Relaxed crystal structures

TiTaVO6 (P42nm), relaxed in PBE:
{"group": "P4_2nm", "cell": {"a": 4.7, "c": 8.968}, "sites": [["V", "2a", 0, 0, 0], ["Ti", "2a", 0, 0, 0.3286], ["Ta", "2a", 0, 0, 0.668], ["O", "4c", 0.3028, 0.3028, 0], ["O", "4c", 0.2998, 0.2998, 0.3336], ["O", "4c", 0.3023, 0.3023, 0.668]]}

Hf3Ta2V2O13 (C2/m), relaxed in PBE:
{"group": "C2/m", "cell": {"a": 10.567, "b": 4.029, "c": 12.563, "beta": 102.68}, "sites": [["Hf", "2a", 0, 0, 0], ["V", "4i", 0.3057, 0, 0.0781], ["Ta", "4i", 0.2484, 0, 0.2921], ["Hf", "4i", 0.5558, 0, 0.3884], ["O", "2b", 0, 0.5, 0], ["O", "4i", 0.832, 0, 0.0678], ["O", "4i", 0.1436, 0, 0.1476], ["O", "4i", 0.412, 0, 0.2451], ["O", "4i", 0.7231, 0, 0.3132], ["O", "4i", 0.0986, 0, 0.3758], ["O", "4i", 0.3819, 0, 0.4439]]}

Hf2TaVO6 (P-1), relaxed in PBE:
{"group": "P-1", "cell": {"a": 6.806, "b": 6.801, "c": 6.667, "alpha": 72.5, "beta": 75.03, "gamma": 74.04}, "sites": [["Hf", "2i", 0.3109, 0.863, 0.0725], ["Ta", "2i", 0.0578, 0.3054, 0.8846], ["V", "2i", 0.9059, 0.0553, 0.2482], ["Hf", "2i", 0.2865, 0.246, 0.2946], ["O", "2i", 0.3547, 0.2061, 0.964], ["O", "2i", 0.9679, 0.3498, 0.1926], ["O", "2i", 0.1867, 0.9627, 0.3545], ["O", "2i", 0.2393, 0.5665, 0.1931], ["O", "2i", 0.17, 0.2352, 0.6074], ["O", "2i", 0.5973, 0.1665, 0.2505]]}
